Relaxed surfaces of Ir5Co19 (R-3m)

Miller indices refer to the conventional cell with roughly a = 5.2 Å, c = 73.6 Å. A slab's termination, or an adsorbate's site, needn't be the most stable one. Unless it was free, the lattice is the bulk crystal's, which may come from another functional.

A (0001) slab with H added as an adsorbate (76 Co, 1 H and 20 Ir atoms), relaxed in RPBE with the first 88 atoms held:
97
Lattice="5.2276 0 0 -2.6138 4.5272 0 0 0 61.5857" pbc="T T F"
Ir 0 0 5.931
Ir 2.614 0 5.927
Ir -1.307 2.264 5.927
Ir 1.307 2.264 5.927
Co 0 1.511 8.032
Co 2.614 1.509 8.03
Co -1.305 3.772 8.032
Co 1.305 3.772 8.032
Co 0 0 10.034
Co 2.614 0.003 10.033
Co 1.309 2.262 10.033
Co 3.918 2.262 10.033
Co 1.312 0.757 12.046
Co 3.916 0.757 12.046
Co 0 3.018 12.03
Co 2.614 3.013 12.046
Co 0 1.535 14.039
Co -1.284 3.76 14.039
Co 1.284 3.76 14.039
Co 2.614 1.509 14.076
Ir 0 0 16.11
Co -1.285 2.276 16.088
Co 1.285 2.276 16.088
Co 0 4.502 16.088
Co 0 1.534 18.179
Ir 2.614 1.509 18.157
Co -1.285 3.76 18.179
Co 1.285 3.76 18.179
Co 0 0 20.192
Co -1.284 2.277 20.229
Co 1.284 2.277 20.229
Co 0 4.501 20.229
Co 1.302 0.751 22.221
Co 3.926 0.751 22.221
Co 0 3.018 22.238
Co 2.614 3.024 22.221
Co 0 1.506 24.244
Co 2.614 1.509 24.241
Co -1.31 3.774 24.244
Co 1.31 3.774 24.244
Co 0 0 26.236
Co -1.306 2.264 26.232
Co 1.306 2.264 26.232
Co 0 4.526 26.232
Ir 0 1.509 28.367
Ir 2.614 1.509 28.358
Ir -1.307 3.773 28.367
Ir 1.307 3.773 28.367
Ir 1.307 0.755 30.719
Ir 3.92 0.755 30.719
Ir 0 3.018 30.728
Ir 2.614 3.018 30.719
Co 0 0 32.85
Co 2.614 0.001 32.854
Co 1.308 2.263 32.854
Co 3.92 2.263 32.854
Co 1.304 0.753 34.842
Co 3.923 0.753 34.842
Co 0 3.018 34.845
Co 2.614 3.021 34.842
Co 2.614 1.509 36.848
Co 0 1.503 36.865
Co -1.312 3.776 36.865
Co 1.312 3.776 36.865
Co 0 0 38.893
Co 2.614 0.026 38.857
Co 1.33 2.25 38.857
Co 3.898 2.25 38.857
Co 1.329 0.767 40.907
Co 3.899 0.767 40.907
Ir 0 3.018 40.929
Co 2.614 2.993 40.907
Ir 0 0 42.976
Co 2.614 0.025 42.998
Co 1.329 2.251 42.998
Co 3.899 2.251 42.998
Co 1.329 0.768 45.047
Co 3.898 0.768 45.047
Co 0 3.018 45.01
Co 2.614 2.992 45.047
Co 0 1.515 47.04
Co -1.302 3.77 47.04
Co 1.302 3.77 47.04
Co 2.614 1.509 47.056
Co 0 0 49.052
Co -1.305 2.265 49.053
Co 1.305 2.265 49.053
Co 0 4.525 49.053
Co 0 3.019 51.033
Co 1.329 0.766 51.056
Co 3.899 0.766 51.056
Co 2.614 2.998 51.057
Ir 0 0.005 53.068
Ir -1.282 2.284 53.199
Ir 1.282 2.284 53.199
Ir 0 4.505 53.215
H 2.614 1.508 54.267

A (0001) slab with H added as an adsorbate (76 Co, 1 H and 20 Ir atoms, net moment 0.7 μB), relaxed in RPBE with the first 88 atoms held:
97
Lattice="5.2276 0 0 -2.6138 4.5272 0 0 0 61.5857" pbc="T T F"
Ir 0 0 5.931
Ir 2.614 0 5.927
Ir -1.307 2.264 5.927
Ir 1.307 2.264 5.927
Co 0 1.511 8.032
Co 2.614 1.509 8.03
Co -1.305 3.772 8.032
Co 1.305 3.772 8.032
Co 0 0 10.034
Co 2.614 0.003 10.033
Co 1.309 2.262 10.033
Co 3.918 2.262 10.033
Co 1.312 0.757 12.046
Co 3.916 0.757 12.046
Co 0 3.018 12.03
Co 2.614 3.013 12.046
Co 0 1.535 14.039
Co -1.284 3.76 14.039
Co 1.284 3.76 14.039
Co 2.614 1.509 14.076
Ir 0 0 16.11
Co -1.285 2.276 16.088
Co 1.285 2.276 16.088
Co 0 4.502 16.088
Co 0 1.534 18.179
Ir 2.614 1.509 18.157
Co -1.285 3.76 18.179
Co 1.285 3.76 18.179
Co 0 0 20.192
Co -1.284 2.277 20.229
Co 1.284 2.277 20.229
Co 0 4.501 20.229
Co 1.302 0.751 22.221
Co 3.926 0.751 22.221
Co 0 3.018 22.238
Co 2.614 3.024 22.221
Co 0 1.506 24.244
Co 2.614 1.509 24.241
Co -1.31 3.774 24.244
Co 1.31 3.774 24.244
Co 0 0 26.236
Co -1.306 2.264 26.232
Co 1.306 2.264 26.232
Co 0 4.526 26.232
Ir 0 1.509 28.367
Ir 2.614 1.509 28.358
Ir -1.307 3.773 28.367
Ir 1.307 3.773 28.367
Ir 1.307 0.755 30.719
Ir 3.92 0.755 30.719
Ir 0 3.018 30.728
Ir 2.614 3.018 30.719
Co 0 0 32.85
Co 2.614 0.001 32.854
Co 1.308 2.263 32.854
Co 3.92 2.263 32.854
Co 1.304 0.753 34.842
Co 3.923 0.753 34.842
Co 0 3.018 34.845
Co 2.614 3.021 34.842
Co 2.614 1.509 36.848
Co 0 1.503 36.865
Co -1.312 3.776 36.865
Co 1.312 3.776 36.865
Co 0 0 38.893
Co 2.614 0.026 38.857
Co 1.33 2.25 38.857
Co 3.898 2.25 38.857
Co 1.329 0.767 40.907
Co 3.899 0.767 40.907
Ir 0 3.018 40.929
Co 2.614 2.993 40.907
Ir 0 0 42.976
Co 2.614 0.025 42.998
Co 1.329 2.251 42.998
Co 3.899 2.251 42.998
Co 1.329 0.768 45.047
Co 3.898 0.768 45.047
Co 0 3.018 45.01
Co 2.614 2.992 45.047
Co 0 1.515 47.04
Co -1.302 3.77 47.04
Co 1.302 3.77 47.04
Co 2.614 1.509 47.056
Co 0 0 49.052
Co -1.305 2.265 49.053
Co 1.305 2.265 49.053
Co 0 4.525 49.053
Co 1.307 0.774 51.043
Co 0.015 3.01 51.045
Co 2.597 3.008 51.043
Co 3.918 0.756 51.051
Ir 2.617 0.002 53.12
Ir 5.224 0.002 53.114
Ir 3.92 2.259 53.12
Ir 1.307 2.264 53.528
H 1.313 2.26 55.115

A (0001) slab with H added as an adsorbate (76 Co, 1 H and 20 Ir atoms, net moment 0.2 μB), relaxed in RPBE with the first 88 atoms held:
97
Lattice="5.2276 0 0 -2.6138 4.5272 0 0 0 61.5857" pbc="T T F"
Ir 0 0 5.931
Ir 2.614 0 5.927
Ir -1.307 2.264 5.927
Ir 1.307 2.264 5.927
Co 0 1.511 8.032
Co 2.614 1.509 8.03
Co -1.305 3.772 8.032
Co 1.305 3.772 8.032
Co 0 0 10.034
Co 2.614 0.003 10.033
Co 1.309 2.262 10.033
Co 3.918 2.262 10.033
Co 1.312 0.757 12.046
Co 3.916 0.757 12.046
Co 0 3.018 12.03
Co 2.614 3.013 12.046
Co 0 1.535 14.039
Co -1.284 3.76 14.039
Co 1.284 3.76 14.039
Co 2.614 1.509 14.076
Ir 0 0 16.11
Co -1.285 2.276 16.088
Co 1.285 2.276 16.088
Co 0 4.502 16.088
Co 0 1.534 18.179
Ir 2.614 1.509 18.157
Co -1.285 3.76 18.179
Co 1.285 3.76 18.179
Co 0 0 20.192
Co -1.284 2.277 20.229
Co 1.284 2.277 20.229
Co 0 4.501 20.229
Co 1.302 0.751 22.221
Co 3.926 0.751 22.221
Co 0 3.018 22.238
Co 2.614 3.024 22.221
Co 0 1.506 24.244
Co 2.614 1.509 24.241
Co -1.31 3.774 24.244
Co 1.31 3.774 24.244
Co 0 0 26.236
Co -1.306 2.264 26.232
Co 1.306 2.264 26.232
Co 0 4.526 26.232
Ir 0 1.509 28.367
Ir 2.614 1.509 28.358
Ir -1.307 3.773 28.367
Ir 1.307 3.773 28.367
Ir 1.307 0.755 30.719
Ir 3.92 0.755 30.719
Ir 0 3.018 30.728
Ir 2.614 3.018 30.719
Co 0 0 32.85
Co 2.614 0.001 32.854
Co 1.308 2.263 32.854
Co 3.92 2.263 32.854
Co 1.304 0.753 34.842
Co 3.923 0.753 34.842
Co 0 3.018 34.845
Co 2.614 3.021 34.842
Co 2.614 1.509 36.848
Co 0 1.503 36.865
Co -1.312 3.776 36.865
Co 1.312 3.776 36.865
Co 0 0 38.893
Co 2.614 0.026 38.857
Co 1.33 2.25 38.857
Co 3.898 2.25 38.857
Co 1.329 0.767 40.907
Co 3.899 0.767 40.907
Ir 0 3.018 40.929
Co 2.614 2.993 40.907
Ir 0 0 42.976
Co 2.614 0.025 42.998
Co 1.329 2.251 42.998
Co 3.899 2.251 42.998
Co 1.329 0.768 45.047
Co 3.898 0.768 45.047
Co 0 3.018 45.01
Co 2.614 2.992 45.047
Co 0 1.515 47.04
Co -1.302 3.77 47.04
Co 1.302 3.77 47.04
Co 2.614 1.509 47.056
Co 0 0 49.052
Co -1.305 2.265 49.053
Co 1.305 2.265 49.053
Co 0 4.525 49.053
Co 3.921 0.73 51.042
Co 0.007 3.031 51.04
Co 2.608 3.029 51.038
Co 1.309 0.728 51.076
Ir 1.306 2.288 53.125
Ir 3.919 2.265 53.055
Ir 0.027 4.519 53.274
Ir 2.585 4.52 53.267
H 1.312 0.57 54.344

A (0001) slab (76 Co and 20 Ir atoms), relaxed in RPBE with the first 88 atoms held:
96
Lattice="5.2276 0 0 -2.6138 4.5272 0 0 0 61.5857" pbc="T T F"
Ir 0 0 5.931
Ir 2.614 0 5.927
Ir -1.307 2.264 5.927
Ir 1.307 2.264 5.927
Co 0 1.511 8.032
Co 2.614 1.509 8.03
Co -1.305 3.772 8.032
Co 1.305 3.772 8.032
Co 0 0 10.034
Co 2.614 0.003 10.033
Co 1.309 2.262 10.033
Co 3.918 2.262 10.033
Co 1.312 0.757 12.046
Co 3.916 0.757 12.046
Co 0 3.018 12.03
Co 2.614 3.013 12.046
Co 0 1.535 14.039
Co -1.284 3.76 14.039
Co 1.284 3.76 14.039
Co 2.614 1.509 14.076
Ir 0 0 16.11
Co -1.285 2.276 16.088
Co 1.285 2.276 16.088
Co 0 4.502 16.088
Co 0 1.534 18.179
Ir 2.614 1.509 18.157
Co -1.285 3.76 18.179
Co 1.285 3.76 18.179
Co 0 0 20.192
Co -1.284 2.277 20.229
Co 1.284 2.277 20.229
Co 0 4.501 20.229
Co 1.302 0.751 22.221
Co 3.926 0.751 22.221
Co 0 3.018 22.238
Co 2.614 3.024 22.221
Co 0 1.506 24.244
Co 2.614 1.509 24.241
Co -1.31 3.774 24.244
Co 1.31 3.774 24.244
Co 0 0 26.236
Co -1.306 2.264 26.232
Co 1.306 2.264 26.232
Co 0 4.526 26.232
Ir 0 1.509 28.367
Ir 2.614 1.509 28.358
Ir -1.307 3.773 28.367
Ir 1.307 3.773 28.367
Ir 1.307 0.755 30.719
Ir 3.92 0.755 30.719
Ir 0 3.018 30.728
Ir 2.614 3.018 30.719
Co 0 0 32.85
Co 2.614 0.001 32.854
Co 1.308 2.263 32.854
Co 3.92 2.263 32.854
Co 1.304 0.753 34.842
Co 3.923 0.753 34.842
Co 0 3.018 34.845
Co 2.614 3.021 34.842
Co 2.614 1.509 36.848
Co 0 1.503 36.865
Co -1.312 3.776 36.865
Co 1.312 3.776 36.865
Co 0 0 38.893
Co 2.614 0.026 38.857
Co 1.33 2.25 38.857
Co 3.898 2.25 38.857
Co 1.329 0.767 40.907
Co 3.899 0.767 40.907
Ir 0 3.018 40.929
Co 2.614 2.993 40.907
Ir 0 0 42.976
Co 2.614 0.025 42.998
Co 1.329 2.251 42.998
Co 3.899 2.251 42.998
Co 1.329 0.768 45.047
Co 3.898 0.768 45.047
Co 0 3.018 45.01
Co 2.614 2.992 45.047
Co 0 1.515 47.04
Co -1.302 3.77 47.04
Co 1.302 3.77 47.04
Co 2.614 1.509 47.056
Co 0 0 49.052
Co -1.305 2.265 49.053
Co 1.305 2.265 49.053
Co 0 4.525 49.053
Co 1.312 0.754 51.053
Co 3.922 0.754 51.054
Co 0.004 3.016 51.056
Co 2.617 3.014 51.053
Ir -2.61 4.525 53.143
Ir -1.303 2.262 53.152
Ir 1.311 2.261 53.155
Ir 0.003 4.525 53.152

A (0001) slab with S added as an adsorbate (76 Co, 20 Ir and 1 S atoms, net moment 1.1 μB), relaxed in RPBE with the first 88 atoms held:
97
Lattice="5.2276 0 0 -2.6138 4.5272 0 0 0 61.5857" pbc="T T F"
Ir 0 0 5.931
Ir 2.614 0 5.927
Ir -1.307 2.264 5.927
Ir 1.307 2.264 5.927
Co 0 1.511 8.032
Co 2.614 1.509 8.03
Co -1.305 3.772 8.032
Co 1.305 3.772 8.032
Co 0 0 10.034
Co 2.614 0.003 10.033
Co 1.309 2.262 10.033
Co 3.918 2.262 10.033
Co 1.312 0.757 12.046
Co 3.916 0.757 12.046
Co 0 3.018 12.03
Co 2.614 3.013 12.046
Co 0 1.535 14.039
Co -1.284 3.76 14.039
Co 1.284 3.76 14.039
Co 2.614 1.509 14.076
Ir 0 0 16.11
Co -1.285 2.276 16.088
Co 1.285 2.276 16.088
Co 0 4.502 16.088
Co 0 1.534 18.179
Ir 2.614 1.509 18.157
Co -1.285 3.76 18.179
Co 1.285 3.76 18.179
Co 0 0 20.192
Co -1.284 2.277 20.229
Co 1.284 2.277 20.229
Co 0 4.501 20.229
Co 1.302 0.751 22.221
Co 3.926 0.751 22.221
Co 0 3.018 22.238
Co 2.614 3.024 22.221
Co 0 1.506 24.244
Co 2.614 1.509 24.241
Co -1.31 3.774 24.244
Co 1.31 3.774 24.244
Co 0 0 26.236
Co -1.306 2.264 26.232
Co 1.306 2.264 26.232
Co 0 4.526 26.232
Ir 0 1.509 28.367
Ir 2.614 1.509 28.358
Ir -1.307 3.773 28.367
Ir 1.307 3.773 28.367
Ir 1.307 0.755 30.719
Ir 3.92 0.755 30.719
Ir 0 3.018 30.728
Ir 2.614 3.018 30.719
Co 0 0 32.85
Co 2.614 0.001 32.854
Co 1.308 2.263 32.854
Co 3.92 2.263 32.854
Co 1.304 0.753 34.842
Co 3.923 0.753 34.842
Co 0 3.018 34.845
Co 2.614 3.021 34.842
Co 2.614 1.509 36.848
Co 0 1.503 36.865
Co -1.312 3.776 36.865
Co 1.312 3.776 36.865
Co 0 0 38.893
Co 2.614 0.026 38.857
Co 1.33 2.25 38.857
Co 3.898 2.25 38.857
Co 1.329 0.767 40.907
Co 3.899 0.767 40.907
Ir 0 3.018 40.929
Co 2.614 2.993 40.907
Ir 0 0 42.976
Co 2.614 0.025 42.998
Co 1.329 2.251 42.998
Co 3.899 2.251 42.998
Co 1.329 0.768 45.047
Co 3.898 0.768 45.047
Co 0 3.018 45.01
Co 2.614 2.992 45.047
Co 0 1.515 47.04
Co -1.302 3.77 47.04
Co 1.302 3.77 47.04
Co 2.614 1.509 47.056
Co 0 0 49.052
Co -1.305 2.265 49.053
Co 1.305 2.265 49.053
Co 0 4.525 49.053
Co 1.344 0.776 51.024
Co 3.884 0.776 51.024
Co 2.614 2.975 51.024
Co 0 3.018 51.083
Ir 0 0 52.983
Ir 2.614 0.044 53.265
Ir 1.345 2.242 53.265
Ir 3.883 2.242 53.265
S 0 3.018 54.965

A (0001) slab with S added as an adsorbate (76 Co, 20 Ir and 1 S atoms, net moment 0.9 μB), relaxed in RPBE with the first 88 atoms held:
97
Lattice="5.2276 0 0 -2.6138 4.5272 0 0 0 61.5857" pbc="T T F"
Ir 0 0 5.931
Ir 2.614 0 5.927
Ir -1.307 2.264 5.927
Ir 1.307 2.264 5.927
Co 0 1.511 8.032
Co 2.614 1.509 8.03
Co -1.305 3.772 8.032
Co 1.305 3.772 8.032
Co 0 0 10.034
Co 2.614 0.003 10.033
Co 1.309 2.262 10.033
Co 3.918 2.262 10.033
Co 1.312 0.757 12.046
Co 3.916 0.757 12.046
Co 0 3.018 12.03
Co 2.614 3.013 12.046
Co 0 1.535 14.039
Co -1.284 3.76 14.039
Co 1.284 3.76 14.039
Co 2.614 1.509 14.076
Ir 0 0 16.11
Co -1.285 2.276 16.088
Co 1.285 2.276 16.088
Co 0 4.502 16.088
Co 0 1.534 18.179
Ir 2.614 1.509 18.157
Co -1.285 3.76 18.179
Co 1.285 3.76 18.179
Co 0 0 20.192
Co -1.284 2.277 20.229
Co 1.284 2.277 20.229
Co 0 4.501 20.229
Co 1.302 0.751 22.221
Co 3.926 0.751 22.221
Co 0 3.018 22.238
Co 2.614 3.024 22.221
Co 0 1.506 24.244
Co 2.614 1.509 24.241
Co -1.31 3.774 24.244
Co 1.31 3.774 24.244
Co 0 0 26.236
Co -1.306 2.264 26.232
Co 1.306 2.264 26.232
Co 0 4.526 26.232
Ir 0 1.509 28.367
Ir 2.614 1.509 28.358
Ir -1.307 3.773 28.367
Ir 1.307 3.773 28.367
Ir 1.307 0.755 30.719
Ir 3.92 0.755 30.719
Ir 0 3.018 30.728
Ir 2.614 3.018 30.719
Co 0 0 32.85
Co 2.614 0.001 32.854
Co 1.308 2.263 32.854
Co 3.92 2.263 32.854
Co 1.304 0.753 34.842
Co 3.923 0.753 34.842
Co 0 3.018 34.845
Co 2.614 3.021 34.842
Co 2.614 1.509 36.848
Co 0 1.503 36.865
Co -1.312 3.776 36.865
Co 1.312 3.776 36.865
Co 0 0 38.893
Co 2.614 0.026 38.857
Co 1.33 2.25 38.857
Co 3.898 2.25 38.857
Co 1.329 0.767 40.907
Co 3.899 0.767 40.907
Ir 0 3.018 40.929
Co 2.614 2.993 40.907
Ir 0 0 42.976
Co 2.614 0.025 42.998
Co 1.329 2.251 42.998
Co 3.899 2.251 42.998
Co 1.329 0.768 45.047
Co 3.898 0.768 45.047
Co 0 3.018 45.01
Co 2.614 2.992 45.047
Co 0 1.515 47.04
Co -1.302 3.77 47.04
Co 1.302 3.77 47.04
Co 2.614 1.509 47.056
Co 0 0 49.052
Co -1.305 2.265 49.053
Co 1.305 2.265 49.053
Co 0 4.525 49.053
Co -0.001 3.019 51.016
Co 1.331 0.769 51.052
Co 3.895 0.77 51.053
Co 2.614 2.99 51.052
Ir 5.225 0.001 53.042
Ir -1.281 2.282 53.233
Ir 1.275 2.282 53.225
Ir -0.003 4.496 53.233
S 2.607 1.513 54.958
